Relaxed crystal structures

V3WMo (C2/m), relaxed in r2SCAN:
{"group": "C2/m", "cell": {"a": 12.52, "b": 4.295, "c": 5.325, "beta": 98.29}, "sites": [["V", "4i", 0.0017, 0, 0.2468], ["V", "4i", 0.1986, 0, 0.6474], ["V", "4i", 0.3998, 0, 0.0483], ["W", "4i", 0.1988, 0, 0.1456], ["Mo", "4i", 0.4013, 0, 0.5493]]}

V3W2 (P42/mnm), relaxed in r2SCAN:
{"group": "P4_2/mnm", "cell": {"a": 9.436, "c": 4.886}, "sites": [["V", "2a", 0, 0, 0], ["V", "8i", 0.0666, 0.7467, 0], ["V", "8j", 0.1831, 0.1831, 0.2513], ["W", "4f", 0.3964, 0.3964, 0], ["W", "8i", 0.1295, 0.4649, 0]]}

V3W2 (C2/m), no spin, relaxed in r2SCAN:
{"group": "C2/m", "cell": {"a": 12.639, "b": 4.257, "c": 5.372, "beta": 98.76}, "sites": [["V", "4i", 0.0999, 0, 0.4476], ["V", "4i", 0.0999, 0, 0.9496], ["V", "4i", 0.2988, 0, 0.8494], ["W", "4i", 0.2984, 0, 0.3464], ["W", "4i", 0.4998, 0, 0.2482]]}

W2CoB2 (Immm), relaxed in PBEsol:
{"group": "Immm", "cell": {"a": 3.161, "b": 4.526, "c": 7.049}, "sites": [["W", "4i", 0, 0, 0.2989], ["Co", "2b", 0, 0.5, 0.5], ["B", "4g", 0, 0.2928, 0]]}

V6W3Mo (P21/m), relaxed in r2SCAN:
{"group": "P2_1/m", "cell": {"a": 7.486, "b": 4.31, "c": 9.172, "beta": 105.86}, "sites": [["V", "2e", 0.0493, 0.25, 0.3994], ["V", "2e", 0.15, 0.25, 0.6981], ["V", "2e", 0.2484, 0.25, 0.9999], ["V", "2e", 0.4496, 0.25, 0.5996], ["V", "2e", 0.6514, 0.25, 0.2001], ["V", "2e", 0.8511, 0.25, 0.8007], ["W", "2e", 0.3507, 0.25, 0.3012], ["W", "2e", 0.5463, 0.25, 0.8982], ["W", "2e", 0.7542, 0.25, 0.499], ["Mo", "2e", 0.9484, 0.25, 0.1029]]}

V6W3Mo (P21/m), no spin, relaxed in r2SCAN:
{"group": "P2_1/m", "cell": {"a": 7.462, "b": 4.31, "c": 9.159, "beta": 105.67}, "sites": [["V", "2e", 0.049, 0.25, 0.3998], ["V", "2e", 0.1498, 0.25, 0.6982], ["V", "2e", 0.2475, 0.25, 0.9994], ["V", "2e", 0.4493, 0.25, 0.6003], ["V", "2e", 0.6524, 0.25, 0.2002], ["V", "2e", 0.8519, 0.25, 0.8001], ["W", "2e", 0.3506, 0.25, 0.3011], ["W", "2e", 0.5468, 0.25, 0.8982], ["W", "2e", 0.7543, 0.25, 0.4989], ["Mo", "2e", 0.9485, 0.25, 0.1029]]}

V6W3Mo (P21/m), relaxed in PBEsol:
{"group": "P2_1/m", "cell": {"a": 7.419, "b": 4.283, "c": 9.094, "beta": 105.73}, "sites": [["V", "2e", 0.0488, 0.25, 0.3999], ["V", "2e", 0.1498, 0.25, 0.6985], ["V", "2e", 0.2473, 0.25, 0.9989], ["V", "2e", 0.4491, 0.25, 0.6004], ["V", "2e", 0.6526, 0.25, 0.2004], ["V", "2e", 0.8523, 0.25, 0.8002], ["W", "2e", 0.3504, 0.25, 0.3007], ["W", "2e", 0.5472, 0.25, 0.8985], ["W", "2e", 0.7539, 0.25, 0.4991], ["Mo", "2e", 0.9487, 0.25, 0.1026]]}

Nb3WMo (C2/m), relaxed in r2SCAN:
{"group": "C2/m", "cell": {"a": 13.386, "b": 4.554, "c": 5.629, "beta": 98.05}, "sites": [["Nb", "4i", 0.0045, 0, 0.2523], ["Nb", "4i", 0.2019, 0, 0.6501], ["Nb", "4i", 0.3954, 0, 0.048], ["W", "4i", 0.4029, 0, 0.5484], ["Mo", "4i", 0.1994, 0, 0.152]]}
